Relaxed structures from a DFT study of Ti on W's site beside an adatom of H in free-standing monolayer 2H-WS2

They can include metastable forms and reference structures, such as a clean host or a free molecule. Learned potentials proposed many of the starting structures, and made any amorphous part.

A slab (HS72TiW35, charge +1), relaxed in HSE06:
109
Lattice="18.9535 0 0 -9.4768 16.4142 0 0 0 19" pbc="T T F"
S 3.171 1.83 7.334
S 6.324 1.824 7.333
S 9.474 1.825 7.332
S 12.628 1.825 7.34
S 15.791 1.829 7.347
S 0.002 1.868 7.349
S -1.583 4.592 7.33
S 1.59 4.576 7.336
S 4.742 4.564 7.333
S 7.898 4.559 7.331
S 11.053 4.559 7.332
S 14.208 4.565 7.331
S -3.16 7.302 7.33
S 0.002 7.305 7.33
S 3.16 7.301 7.33
S 6.317 7.291 7.332
S 9.475 7.292 7.332
S 12.635 7.294 7.329
S -4.733 10.026 7.33
S -1.576 10.032 7.33
S 1.578 10.031 7.332
S 4.731 10.02 7.335
S 7.895 10.023 7.339
S 11.058 10.021 7.331
S -6.29 12.747 7.33
S 6.287 12.734 7.33
S -3.149 12.763 7.33
S -0.001 12.765 7.332
S 3.15 12.761 7.341
S 9.48 12.761 7.346
S -7.858 15.482 7.349
S -4.718 15.502 7.336
S -1.574 15.5 7.33
S 1.567 15.501 7.336
S 4.695 15.492 7.33
S 7.89 15.498 7.462
W 3.186 0.009 8.896
W 9.471 0.001 8.894
W 15.688 0.007 8.905
Ti 0.111 0.064 8.897
W 4.745 2.739 8.893
W 7.898 2.739 8.892
W 11.048 2.737 8.894
W 14.21 2.747 8.896
W -1.58 2.79 8.895
W 1.601 2.754 8.896
W 0.003 5.488 8.892
W 3.166 5.486 8.892
W 6.321 5.47 8.892
W 9.475 5.47 8.891
W 12.631 5.475 8.891
W 15.785 5.482 8.891
W -4.739 8.206 8.89
W -1.578 8.213 8.89
W 1.581 8.21 8.892
W 4.737 8.201 8.894
W 7.895 8.199 8.893
W 11.057 8.201 8.89
W -3.153 10.94 8.89
W 0 10.942 8.892
W 3.153 10.935 8.896
W 6.305 10.924 8.901
W 9.484 10.932 8.896
W 12.64 10.929 8.891
W -7.85 13.65 8.894
W 7.849 13.582 8.904
W -4.723 13.672 8.892
W -1.576 13.678 8.892
W 1.57 13.677 8.896
W 4.727 13.672 8.902
W -3.143 16.413 8.892
W 3.136 16.412 8.901
S 7.882 15.493 10.337
S 15.787 1.844 10.45
S 0.002 1.876 10.447
S -3.161 7.303 10.45
S -4.732 10.025 10.45
S 9.49 12.75 10.449
S -7.851 15.478 10.447
S 3.174 1.832 10.456
S 6.325 1.825 10.451
S 9.471 1.826 10.453
S 12.623 1.832 10.454
S -1.583 4.596 10.455
S 1.59 4.58 10.451
S 4.743 4.564 10.451
S 7.899 4.56 10.452
S 11.052 4.562 10.451
S 14.207 4.572 10.453
S 0.001 7.306 10.452
S 3.159 7.3 10.455
S 6.318 7.289 10.453
S 9.477 7.29 10.451
S 12.636 7.295 10.45
S -1.578 10.032 10.452
S 1.575 10.029 10.454
S 4.726 10.014 10.458
S 7.899 10.016 10.454
S 11.063 10.017 10.453
S -6.288 12.744 10.455
S 6.28 12.726 10.477
S -3.149 12.761 10.452
S -0.004 12.763 10.454
S 3.143 12.757 10.455
S -4.715 15.501 10.451
S -1.575 15.5 10.455
S 1.559 15.5 10.458
S 4.685 15.489 10.477
H 7.706 15.389 11.671

A slab (HS72TiW35, net moment 1 μB), relaxed in HSE06:
109
Lattice="18.9535 0 0 -9.4768 16.4142 0 0 0 19" pbc="T T F"
S 3.149 1.818 7.344
S 6.319 1.824 7.327
S 9.476 1.824 7.328
S 12.63 1.824 7.336
S 15.782 1.833 7.334
S 0.009 1.861 7.346
S -1.587 4.574 7.33
S 1.582 4.597 7.319
S 4.739 4.56 7.327
S 7.896 4.558 7.329
S 11.053 4.559 7.329
S 14.21 4.564 7.331
S -3.161 7.301 7.324
S -0.002 7.307 7.324
S 3.161 7.304 7.326
S 6.318 7.294 7.328
S 9.475 7.292 7.329
S 12.634 7.294 7.329
S -4.734 10.026 7.324
S -1.577 10.032 7.324
S 1.58 10.034 7.325
S 4.735 10.027 7.329
S 7.895 10.026 7.336
S 11.058 10.024 7.331
S 6.307 12.749 7.332
S -6.309 12.753 7.33
S -3.15 12.759 7.324
S 0.003 12.765 7.325
S 3.157 12.765 7.333
S 9.478 12.751 7.335
S -7.861 15.491 7.346
S -4.704 15.485 7.319
S -1.571 15.499 7.326
S 1.575 15.501 7.329
S 4.718 15.501 7.332
S 7.886 15.496 7.409
Ti 0.031 0.018 8.876
W 9.477 0 8.887
W 15.729 0.028 8.901
W 4.737 2.735 8.885
W 7.896 2.734 8.886
W 11.05 2.738 8.889
W 14.209 2.744 8.894
W 1.575 2.799 8.886
W 17.36 2.752 8.891
W -3.164 5.485 8.887
W -0.001 5.489 8.885
W 3.164 5.483 8.885
W 6.316 5.471 8.886
W 9.475 5.47 8.887
W 12.631 5.473 8.888
W -4.737 8.207 8.886
W -1.581 8.212 8.884
W 1.578 8.214 8.885
W 4.739 8.207 8.887
W 7.896 8.2 8.89
W 11.055 8.202 8.888
W -6.308 10.931 8.887
W -3.155 10.938 8.884
W 0.001 10.943 8.884
W 3.156 10.939 8.888
W 6.306 10.931 8.895
W 9.481 10.932 8.894
W 7.889 13.607 8.901
W -4.723 13.668 8.885
W -1.574 13.673 8.885
W 1.575 13.677 8.888
W 4.732 13.675 8.893
W 11.064 13.657 8.892
W -6.265 16.378 8.886
W -3.146 16.413 8.885
W 3.143 16.41 8.895
S 3.15 1.818 10.427
S 6.318 1.823 10.444
S 9.473 1.824 10.446
S 12.624 1.828 10.45
S 0.01 1.863 10.426
S -1.585 4.579 10.444
S 4.738 4.559 10.444
S 7.895 4.558 10.444
S 11.052 4.561 10.447
S 14.21 4.571 10.447
S -3.159 7.303 10.446
S -0.002 7.308 10.445
S 3.159 7.303 10.444
S 6.316 7.291 10.446
S 9.476 7.29 10.447
S 12.636 7.295 10.445
S -4.732 10.026 10.446
S -1.577 10.032 10.443
S 1.576 10.032 10.446
S 7.895 10.019 10.45
S 11.064 10.02 10.447
S -6.303 12.752 10.445
S -3.149 12.758 10.445
S 0 12.763 10.446
S 3.151 12.762 10.447
S -7.858 15.491 10.427
S -1.573 15.498 10.444
S 7.881 15.493 10.362
S 15.782 1.848 10.457
S 1.583 4.598 10.451
S 4.729 10.021 10.451
S 6.295 12.74 10.461
S 9.492 12.744 10.457
S -4.703 15.485 10.451
S 1.567 15.498 10.451
S 4.705 15.496 10.46
H 7.642 15.355 11.681

A slab (HS72TiW35, net moment 1 μB), relaxed in HSE06:
109
Lattice="18.9535 0 0 -9.4768 16.4142 0 0 0 19" pbc="T T F"
S 0 1.834 7.8
S 3.166 1.82 7.789
S 6.32 1.823 7.773
S 9.477 1.823 7.762
S 12.638 1.823 7.761
S 15.812 1.814 7.783
S -1.577 4.588 7.757
S 1.588 4.563 7.771
S 4.741 4.559 7.77
S 7.9 4.559 7.762
S 11.059 4.558 7.761
S 14.217 4.558 7.761
S -3.16 7.303 7.762
S 0.002 7.303 7.763
S 3.16 7.299 7.761
S 6.319 7.294 7.763
S 9.478 7.294 7.762
S 12.636 7.296 7.762
S -4.74 10.035 7.768
S -1.584 10.037 7.764
S 1.576 10.033 7.761
S 4.736 10.028 7.761
S 7.899 10.029 7.77
S 11.058 10.03 7.773
S -6.327 12.77 7.793
S -3.171 12.773 7.779
S -0.008 12.767 7.764
S 3.153 12.761 7.762
S 6.318 12.757 7.771
S 9.484 12.762 7.789
S -7.88 15.492 7.83
S -4.745 15.509 7.792
S -1.583 15.501 7.768
S 1.572 15.499 7.762
S 4.714 15.486 7.757
S 7.888 15.497 7.8
W 6.329 0.002 9.336
W 9.475 0 9.322
W 12.627 -0.001 9.32
W 1.602 2.748 9.341
W 4.748 2.741 9.337
W 7.903 2.738 9.324
W 11.058 2.733 9.319
W 14.219 2.733 9.321
W -1.573 2.794 9.328
W -3.162 5.479 9.32
W 0.003 5.483 9.324
W 3.163 5.483 9.325
W 6.323 5.473 9.322
W 9.479 5.47 9.319
W 12.639 5.471 9.319
W -4.739 8.208 9.322
W -1.579 8.214 9.321
W 1.581 8.212 9.32
W 4.738 8.207 9.32
W 7.898 8.202 9.322
W 11.057 8.201 9.324
W -3.16 10.943 9.329
W -0.003 10.944 9.322
W 3.156 10.939 9.32
W 6.309 10.933 9.325
W 9.477 10.932 9.338
W 12.639 10.932 9.336
W -4.741 13.68 9.347
W -1.58 13.679 9.329
W 1.574 13.675 9.321
W 4.729 13.67 9.324
W 7.897 13.653 9.341
Ti -9.443 16.395 9.332
W 6.271 16.379 9.327
W 3.182 0.025 9.369
W 11.045 13.646 9.369
S 6.334 1.831 10.891
S 9.482 1.824 10.88
S 12.636 1.824 10.878
S 15.804 1.818 10.866
S -0.002 1.868 10.877
S 3.178 1.855 10.912
S -1.581 4.596 10.89
S 1.587 4.581 10.888
S 4.746 4.573 10.885
S 7.903 4.562 10.88
S 11.059 4.558 10.876
S 14.215 4.559 10.878
S -3.159 7.301 10.879
S 0.002 7.307 10.88
S 3.16 7.304 10.882
S 6.318 7.295 10.879
S 9.477 7.289 10.88
S 12.638 7.29 10.88
S -4.732 10.022 10.888
S -1.578 10.032 10.883
S 1.577 10.032 10.879
S 4.731 10.025 10.882
S 7.889 10.018 10.885
S 11.058 10.014 10.891
S -6.305 12.734 10.909
S 6.303 12.749 10.888
S 9.459 12.735 10.913
S -3.154 12.763 10.892
S -0.001 12.764 10.883
S 3.15 12.759 10.88
S -4.703 15.508 10.909
S -1.569 15.501 10.888
S 1.574 15.499 10.879
S 4.706 15.486 10.89
S 7.858 15.482 10.876
S -7.736 15.41 11.039
H -8.941 16.111 11.243

A slab (HS72TiW35, charge +2, net moment 1 μB), relaxed in HSE06:
109
Lattice="18.9535 0 0 -9.4768 16.4142 0 0 0 19" pbc="T T F"
S 3.177 1.83 7.329
S 6.328 1.822 7.329
S 9.472 1.824 7.327
S 12.629 1.826 7.339
S 15.797 1.817 7.346
S -1.583 4.602 7.322
S 1.593 4.578 7.333
S 4.741 4.565 7.327
S 7.9 4.56 7.324
S 11.053 4.556 7.328
S 14.205 4.563 7.325
S -3.161 7.302 7.326
S 0.001 7.31 7.323
S 3.162 7.305 7.321
S 6.319 7.289 7.327
S 9.473 7.291 7.325
S 12.635 7.296 7.321
S -4.735 10.027 7.324
S -1.575 10.036 7.323
S 1.579 10.031 7.328
S 4.73 10.02 7.33
S 7.895 10.021 7.335
S 11.058 10.018 7.327
S -6.292 12.748 7.329
S 6.288 12.729 7.329
S -3.148 12.761 7.326
S -0.002 12.766 7.328
S 3.151 12.762 7.34
S 9.477 12.756 7.342
S -7.86 15.477 7.343
S -4.719 15.502 7.335
S -1.571 15.5 7.325
S 1.568 15.499 7.335
S 4.687 15.487 7.331
S -0.002 1.872 7.354
S 7.884 15.499 7.475
Ti 0.137 0.043 8.897
W 3.185 0.018 8.894
W 9.472 0.002 8.892
W 12.613 0.001 8.903
W 1.592 2.749 8.891
W 4.75 2.738 8.889
W 7.9 2.742 8.888
W 11.045 2.733 8.891
W 14.22 2.742 8.893
W -1.575 2.807 8.889
W 0.004 5.491 8.886
W 3.169 5.495 8.887
W 6.321 5.467 8.887
W 9.476 5.47 8.886
W 12.632 5.478 8.885
W 15.779 5.478 8.886
W -4.74 8.207 8.884
W -1.578 8.218 8.885
W 1.581 8.209 8.887
W 4.738 8.201 8.889
W 7.895 8.199 8.889
W 11.056 8.197 8.886
W -3.154 10.938 8.886
W 0.001 10.943 8.888
W 3.153 10.935 8.893
W 6.304 10.919 8.899
W 9.485 10.93 8.893
W 12.639 10.929 8.888
W -7.859 13.645 8.894
W 7.851 13.578 8.906
W -4.72 13.669 8.889
W -1.576 13.679 8.889
W 1.567 13.674 8.895
W 4.73 13.67 8.904
W -3.141 16.411 8.889
W 6.197 16.41 8.907
S 7.881 15.488 10.34
S 6.328 1.824 10.448
S 15.793 1.836 10.446
S -0.002 1.883 10.434
S 1.593 4.583 10.442
S 4.742 4.567 10.447
S 7.9 4.562 10.449
S 11.053 4.561 10.446
S 14.204 4.572 10.449
S -3.161 7.303 10.443
S -0.001 7.31 10.449
S 6.319 7.286 10.449
S 9.476 7.289 10.448
S 12.636 7.296 10.448
S -4.733 10.024 10.447
S -1.577 10.033 10.449
S 11.063 10.012 10.45
S -4.715 15.5 10.446
S 3.18 1.834 10.453
S 9.469 1.827 10.453
S 12.625 1.836 10.452
S -1.583 4.607 10.452
S 3.16 7.303 10.453
S 1.575 10.027 10.451
S 4.725 10.012 10.456
S 7.899 10.012 10.452
S -6.288 12.744 10.452
S 6.281 12.719 10.477
S 9.488 12.743 10.452
S -3.148 12.758 10.45
S -0.007 12.762 10.453
S 3.143 12.755 10.455
S -7.85 15.475 10.451
S -1.574 15.5 10.455
S 1.558 15.498 10.457
S 4.676 15.484 10.482
H 7.723 15.402 11.679

A slab (HS72TiW35, charge -1), relaxed in r2SCAN+rVV10:
109
Lattice="19.0199 0 0 -9.5099 16.4717 0 0 0 19" pbc="T T F"
S 3.168 1.828 7.345
S 6.34 1.828 7.338
S 9.509 1.829 7.338
S 12.678 1.829 7.344
S 15.848 1.84 7.345
S 0.003 1.851 7.345
S -1.585 4.585 7.341
S 1.587 4.586 7.336
S 4.754 4.575 7.338
S 7.924 4.574 7.338
S 11.095 4.574 7.34
S 14.264 4.578 7.342
S -3.169 7.324 7.337
S 0 7.325 7.336
S 3.169 7.324 7.335
S 6.34 7.319 7.338
S 9.51 7.319 7.34
S 12.681 7.32 7.34
S -4.751 10.064 7.337
S -1.583 10.066 7.335
S 1.584 10.066 7.334
S 4.752 10.061 7.336
S 7.924 10.063 7.344
S 11.097 10.063 7.342
S -6.331 12.805 7.341
S -3.165 12.808 7.336
S 0 12.809 7.334
S 3.166 12.808 7.337
S 6.33 12.797 7.331
S 9.519 12.803 7.345
S -7.904 15.548 7.345
S -4.744 15.552 7.336
S -1.582 15.553 7.335
S 1.58 15.555 7.337
S 4.738 15.554 7.331
S 7.928 15.557 7.401
Ti 0.068 0.038 8.909
W 15.79 0.018 8.904
W 4.756 2.745 8.901
W 7.924 2.743 8.9
W 11.092 2.745 8.903
W 14.263 2.75 8.907
W -1.592 2.762 8.908
W 1.592 2.767 8.904
W -3.169 5.5 8.903
W 0.003 5.5 8.902
W 3.17 5.499 8.9
W 6.339 5.49 8.9
W 9.509 5.489 8.901
W 12.679 5.491 8.903
W -4.752 8.237 8.901
W -1.583 8.239 8.899
W 1.585 8.239 8.899
W 4.753 8.234 8.9
W 7.924 8.232 8.902
W 11.096 8.233 8.902
W -6.331 10.976 8.903
W -3.165 10.979 8.899
W 0.001 10.981 8.898
W 3.166 10.977 8.899
W 6.329 10.974 8.904
W 9.513 10.975 8.907
W -7.913 13.71 8.908
W -4.744 13.723 8.902
W -1.581 13.723 8.899
W 1.58 13.724 8.899
W 4.749 13.722 8.899
W 7.911 13.664 8.904
W -6.317 16.465 8.905
W -3.162 16.466 8.9
W -0.002 16.469 8.9
W 3.159 16.464 8.904
S 7.925 15.556 10.36
S 3.173 1.831 10.461
S 6.341 1.828 10.462
S 9.507 1.828 10.463
S 12.673 1.83 10.466
S 15.846 1.847 10.47
S 0.008 1.865 10.471
S -1.585 4.591 10.467
S 1.59 4.591 10.467
S 4.754 4.576 10.462
S 7.923 4.574 10.462
S 11.093 4.575 10.464
S 14.263 4.583 10.466
S -3.168 7.326 10.465
S 0.001 7.328 10.463
S 3.169 7.324 10.463
S 6.338 7.318 10.463
S 9.509 7.318 10.464
S 12.682 7.321 10.464
S -4.748 10.064 10.465
S -1.582 10.067 10.462
S 1.583 10.066 10.462
S 4.747 10.059 10.464
S 7.922 10.059 10.465
S 11.101 10.06 10.465
S -6.326 12.803 10.467
S -3.163 12.807 10.463
S 0 12.808 10.462
S 3.164 12.807 10.46
S 6.321 12.793 10.472
S 9.523 12.798 10.47
S -7.89 15.545 10.47
S 4.73 15.548 10.472
S -4.738 15.551 10.467
S -1.582 15.552 10.463
S 1.575 15.551 10.464
H 7.627 15.383 11.669

A slab (HS72TiW35, charge -1), relaxed in r2SCAN+rVV10:
109
Lattice="19.0199 0 0 -9.5099 16.4717 0 0 0 19" pbc="T T F"
S -0.004 1.839 7.812
S 3.164 1.826 7.801
S 6.338 1.828 7.791
S 9.51 1.828 7.791
S 12.682 1.828 7.8
S 15.852 1.824 7.818
S -1.588 4.578 7.8
S 1.584 4.58 7.793
S 4.752 4.574 7.791
S 7.924 4.574 7.789
S 11.095 4.574 7.792
S 14.266 4.573 7.798
S -3.169 7.322 7.792
S 0 7.323 7.791
S 3.169 7.323 7.789
S 6.339 7.321 7.791
S 9.509 7.321 7.792
S 12.681 7.32 7.792
S -4.753 10.065 7.791
S -1.582 10.067 7.789
S 1.587 10.068 7.791
S 4.755 10.067 7.794
S 7.925 10.067 7.8
S 11.094 10.067 7.799
S -6.339 12.806 7.8
S -3.167 12.809 7.791
S 0.004 12.811 7.791
S 3.177 12.815 7.801
S 6.345 12.812 7.81
S 9.507 12.815 7.818
S -7.919 15.548 7.812
S -4.751 15.553 7.793
S -1.582 15.553 7.789
S 1.587 15.555 7.794
S 4.759 15.559 7.81
S 7.914 15.55 7.851
Ti 0.011 0.005 9.361
W 15.826 0.011 9.391
W 4.754 2.744 9.355
W 7.924 2.743 9.352
W 11.092 2.745 9.356
W 14.261 2.748 9.368
W 1.591 2.759 9.362
W 17.425 2.758 9.372
W -3.17 5.498 9.359
W 0.001 5.498 9.357
W 3.169 5.497 9.353
W 6.338 5.489 9.352
W 9.508 5.489 9.353
W 12.679 5.491 9.355
W -4.753 8.236 9.354
W -1.584 8.239 9.353
W 1.585 8.239 9.353
W 4.753 8.235 9.354
W 7.924 8.233 9.356
W 11.095 8.233 9.355
W -6.332 10.975 9.359
W -3.166 10.979 9.353
W 0.002 10.981 9.353
W 3.169 10.98 9.358
W 6.335 10.973 9.365
W 9.511 10.975 9.368
W -4.748 13.722 9.357
W -1.581 13.724 9.353
W 1.584 13.725 9.358
W 4.755 13.725 9.372
W 7.924 13.699 9.391
W 11.102 13.71 9.371
W -6.324 16.468 9.362
W -3.164 16.467 9.353
W -0.001 16.469 9.354
W 3.161 16.47 9.365
S 3.174 1.832 10.92
S 6.341 1.828 10.914
S 9.506 1.829 10.915
S 12.67 1.833 10.924
S 0.002 1.872 10.929
S 15.84 1.851 10.941
S -1.587 4.593 10.925
S 1.589 4.589 10.921
S 4.755 4.576 10.914
S 7.923 4.573 10.914
S 11.092 4.576 10.916
S 14.261 4.584 10.922
S -3.168 7.327 10.919
S 0.001 7.327 10.917
S 3.169 7.323 10.916
S 6.338 7.317 10.915
S 9.51 7.317 10.916
S 12.681 7.321 10.917
S -4.748 10.063 10.919
S -1.582 10.067 10.916
S 1.583 10.066 10.917
S 4.748 10.058 10.922
S 7.923 10.055 10.925
S 11.102 10.057 10.922
S -6.325 12.799 10.925
S -3.163 12.808 10.917
S 0 12.809 10.917
S 3.164 12.807 10.924
S 6.325 12.784 10.94
S 9.524 12.791 10.941
S -7.887 15.536 10.929
S -4.74 15.552 10.921
S -1.583 15.553 10.916
S 1.575 15.554 10.921
S 4.724 15.556 10.941
S 7.797 15.482 11.04
H 9.04 16.201 11.211

A slab (HS72TiW35, charge -1), relaxed in HSE06:
109
Lattice="18.9535 0 0 -9.4768 16.4142 0 0 0 19" pbc="T T F"
S 6.318 1.822 7.343
S 9.476 1.824 7.343
S 12.634 1.824 7.348
S -1.581 4.568 7.347
S 1.581 4.569 7.342
S 4.737 4.559 7.343
S 7.896 4.559 7.343
S 11.055 4.559 7.344
S 14.213 4.563 7.347
S -3.159 7.299 7.342
S 0 7.299 7.341
S 3.158 7.297 7.34
S 6.317 7.294 7.343
S 9.476 7.294 7.345
S 12.636 7.296 7.344
S -4.736 10.03 7.342
S -1.578 10.031 7.34
S 1.578 10.031 7.339
S 4.735 10.027 7.341
S 7.896 10.029 7.349
S 11.058 10.028 7.347
S -6.311 12.762 7.347
S -3.155 12.764 7.341
S 0 12.765 7.339
S 3.156 12.765 7.342
S 6.31 12.754 7.337
S -4.728 15.499 7.342
S -1.577 15.5 7.34
S 1.574 15.501 7.341
S 4.723 15.502 7.337
S 0.004 1.842 7.352
S 3.158 1.822 7.35
S 15.791 1.836 7.351
S 9.486 12.757 7.351
S -7.877 15.495 7.351
S 7.905 15.506 7.411
Ti 0.072 0.04 8.908
W 15.735 0.022 8.906
W 4.741 2.736 8.901
W 7.897 2.734 8.9
W 11.053 2.736 8.902
W 14.211 2.742 8.907
W -1.589 2.751 8.909
W 1.588 2.756 8.905
W -3.159 5.481 8.903
W 0.002 5.481 8.902
W 3.159 5.479 8.9
W 6.316 5.471 8.9
W 9.475 5.47 8.901
W 12.633 5.473 8.902
W -4.736 8.209 8.901
W -1.579 8.211 8.899
W 1.579 8.211 8.899
W 4.736 8.206 8.9
W 7.895 8.204 8.903
W 11.057 8.204 8.903
W -6.31 10.938 8.904
W -3.155 10.942 8.9
W 0.001 10.943 8.898
W 3.156 10.94 8.899
W 6.306 10.936 8.904
W 9.48 10.936 8.908
W 7.887 13.615 8.907
W -7.888 13.662 8.909
W -4.729 13.676 8.902
W -1.576 13.676 8.899
W 1.575 13.677 8.899
W 4.734 13.676 8.9
W -6.295 16.41 8.906
W -3.151 16.41 8.9
W -0.002 16.412 8.9
W 3.147 16.408 8.904
S 7.903 15.505 10.355
S 3.163 1.825 10.457
S 6.319 1.822 10.458
S 9.474 1.822 10.458
S 12.628 1.824 10.461
S 15.789 1.844 10.466
S 0.008 1.856 10.465
S -1.58 4.574 10.462
S 1.583 4.574 10.462
S 4.737 4.56 10.457
S 7.895 4.558 10.457
S 11.054 4.56 10.459
S 14.212 4.568 10.461
S -3.157 7.301 10.46
S 0.001 7.302 10.459
S 3.157 7.298 10.458
S 6.315 7.292 10.458
S 9.476 7.293 10.459
S 12.637 7.296 10.459
S -4.732 10.029 10.46
S -1.577 10.032 10.457
S 1.577 10.031 10.457
S 4.729 10.024 10.46
S 7.893 10.024 10.461
S 11.062 10.024 10.461
S 6.299 12.748 10.469
S -6.305 12.759 10.463
S -3.152 12.763 10.459
S 0 12.764 10.457
S 3.153 12.763 10.456
S 9.491 12.751 10.467
S -7.863 15.493 10.466
S -4.722 15.498 10.463
S -1.577 15.498 10.458
S 1.569 15.498 10.46
S 4.713 15.495 10.468
H 7.621 15.34 11.663

A slab (HS72TiW35, charge -1), relaxed in HSE06:
109
Lattice="18.9535 0 0 -9.4768 16.4142 0 0 0 19" pbc="T T F"
S -0.005 1.829 7.814
S 3.153 1.82 7.8
S 6.316 1.822 7.789
S 9.478 1.822 7.79
S 12.638 1.822 7.801
S 15.796 1.819 7.821
S -1.583 4.56 7.801
S 1.578 4.563 7.792
S 4.736 4.559 7.789
S 7.897 4.559 7.788
S 11.057 4.559 7.792
S 14.216 4.558 7.799
S -3.158 7.297 7.792
S 0 7.297 7.791
S 3.158 7.299 7.788
S 6.317 7.296 7.79
S 9.477 7.296 7.792
S 12.637 7.296 7.792
S -4.736 10.031 7.792
S -1.577 10.032 7.789
S 1.582 10.034 7.791
S 4.739 10.034 7.795
S 7.898 10.033 7.801
S 11.055 10.032 7.799
S -6.318 12.763 7.801
S -3.157 12.766 7.791
S 0.005 12.767 7.791
S 3.168 12.772 7.803
S 6.325 12.77 7.813
S 9.473 12.77 7.821
S -7.895 15.496 7.814
S -4.736 15.499 7.792
S -1.577 15.5 7.788
S 1.583 15.501 7.795
S 4.745 15.507 7.813
S 7.89 15.498 7.856
W 4.739 2.736 9.349
W 7.897 2.735 9.345
W 3.158 5.478 9.347
W 6.317 5.471 9.345
W 9.475 5.47 9.347
W -4.736 8.208 9.35
W -1.578 8.211 9.349
W 1.58 8.211 9.348
W 4.737 8.207 9.349
W -3.155 10.942 9.349
W 0.002 10.944 9.348
W -1.576 13.677 9.348
W -3.153 16.41 9.347
W -0.001 16.412 9.348
Ti 0.012 0.007 9.358
W 3.174 0 9.357
W 12.628 -0.001 9.361
W 15.771 0.014 9.391
W 1.587 2.749 9.357
W 11.053 2.736 9.351
W 14.21 2.739 9.365
W 17.361 2.748 9.369
W -3.159 5.48 9.355
W 0.001 5.478 9.353
W 12.634 5.473 9.351
W 7.896 8.204 9.351
W 11.057 8.205 9.351
W -6.311 10.938 9.355
W 3.159 10.942 9.354
W 6.313 10.936 9.361
W 9.478 10.936 9.365
W -4.732 13.675 9.353
W 1.579 13.678 9.354
W 4.74 13.679 9.37
W 7.898 13.651 9.391
W 11.061 13.661 9.369
S 3.165 1.827 10.91
S 6.32 1.823 10.904
S 9.472 1.823 10.905
S 12.624 1.827 10.916
S 15.783 1.848 10.935
S 0.004 1.864 10.919
S -1.581 4.577 10.917
S 1.584 4.572 10.911
S 4.739 4.561 10.904
S 7.895 4.558 10.903
S 11.053 4.561 10.906
S 14.211 4.57 10.913
S -3.157 7.302 10.909
S 0.001 7.302 10.907
S 3.158 7.298 10.906
S 6.315 7.291 10.905
S 9.476 7.291 10.907
S 12.637 7.296 10.907
S -4.731 10.029 10.909
S -1.576 10.032 10.907
S 1.578 10.031 10.908
S 4.732 10.023 10.913
S 7.895 10.019 10.916
S 11.064 10.022 10.913
S 6.303 12.739 10.934
S 9.492 12.744 10.935
S -6.303 12.756 10.917
S -3.152 12.764 10.907
S -0.001 12.765 10.908
S 3.153 12.763 10.916
S -7.861 15.485 10.919
S -4.724 15.5 10.911
S -1.578 15.5 10.906
S 1.569 15.5 10.912
S 4.707 15.503 10.934
S 7.764 15.425 11.039
H 8.997 16.137 11.212

A slab (HS72TiW35, charge -2, net moment 1 μB), relaxed in r2SCAN+rVV10:
109
Lattice="19.0199 0 0 -9.5099 16.4717 0 0 0 19" pbc="T T F"
S 4.727 15.54 7.342
S 0.004 1.822 7.408
S 3.162 1.825 7.395
S 6.334 1.827 7.379
S 9.503 1.829 7.368
S 12.675 1.831 7.362
S 15.849 1.848 7.354
S -1.579 4.578 7.38
S 1.584 4.578 7.386
S 4.75 4.575 7.384
S 7.92 4.577 7.377
S 11.092 4.579 7.369
S 14.266 4.585 7.367
S -3.165 7.324 7.375
S 0.003 7.323 7.381
S 3.169 7.324 7.384
S 6.337 7.324 7.384
S 9.507 7.325 7.38
S 12.681 7.325 7.375
S -4.751 10.067 7.378
S -1.582 10.065 7.377
S 1.587 10.065 7.381
S 4.757 10.07 7.389
S 7.923 10.072 7.393
S 11.096 10.07 7.386
S -6.338 12.809 7.389
S -3.168 12.807 7.378
S 0 12.805 7.373
S 3.175 12.806 7.382
S 6.351 12.813 7.403
S 9.506 12.819 7.412
S 1.573 15.548 7.362
S 7.931 15.547 7.446
S -7.923 15.551 7.414
S -4.752 15.55 7.382
S -1.588 15.55 7.372
W 15.789 0.017 8.881
W 4.753 2.744 8.946
W 7.923 2.743 8.935
W 11.091 2.745 8.926
W 14.263 2.752 8.922
W 17.427 2.751 8.945
W -3.168 5.497 8.936
W 0 5.497 8.946
W 3.167 5.497 8.947
W 6.337 5.491 8.943
W 9.509 5.49 8.936
W 12.68 5.492 8.932
W -4.75 8.236 8.938
W -1.583 8.238 8.941
W 1.584 8.239 8.946
W 4.752 8.238 8.948
W 7.923 8.236 8.947
W 11.098 8.235 8.941
W -6.329 10.978 8.947
W -3.164 10.978 8.941
W 0.001 10.98 8.941
W 3.166 10.979 8.947
W -4.745 13.721 8.947
W -1.581 13.722 8.937
W 1.581 13.724 8.934
W 4.754 13.733 8.944
W -3.164 16.464 8.94
W -0.002 16.467 8.93
W 3.155 16.463 8.919
Ti 0.014 0 8.996
W 1.588 2.759 8.957
W 6.335 10.981 8.959
W 9.514 10.976 8.956
W -7.91 13.71 8.967
W 7.928 13.707 8.995
W -6.318 16.465 8.955
S 3.172 1.83 10.511
S 6.344 1.827 10.501
S 9.512 1.828 10.492
S 12.677 1.828 10.48
S 15.842 1.817 10.481
S -0.002 1.855 10.523
S -1.591 4.58 10.504
S 1.584 4.588 10.514
S 4.755 4.576 10.506
S 7.926 4.572 10.498
S 11.096 4.571 10.492
S 14.264 4.573 10.493
S -3.168 7.321 10.501
S -0.002 7.325 10.508
S 3.168 7.324 10.51
S 6.339 7.318 10.507
S 9.512 7.316 10.502
S 12.684 7.316 10.498
S -4.746 10.06 10.505
S -1.582 10.066 10.504
S 1.581 10.068 10.509
S 4.747 10.064 10.514
S 7.925 10.059 10.516
S 11.105 10.057 10.509
S -6.32 12.799 10.519
S -3.159 12.806 10.505
S 0.002 12.811 10.501
S 3.165 12.817 10.502
S 6.318 12.802 10.531
S 9.527 12.789 10.53
S -7.886 15.546 10.528
S -4.736 15.55 10.513
S -1.578 15.553 10.499
S 1.582 15.556 10.493
S 4.746 15.57 10.489
S 8.002 15.49 10.666
H 8.839 14.94 11.658
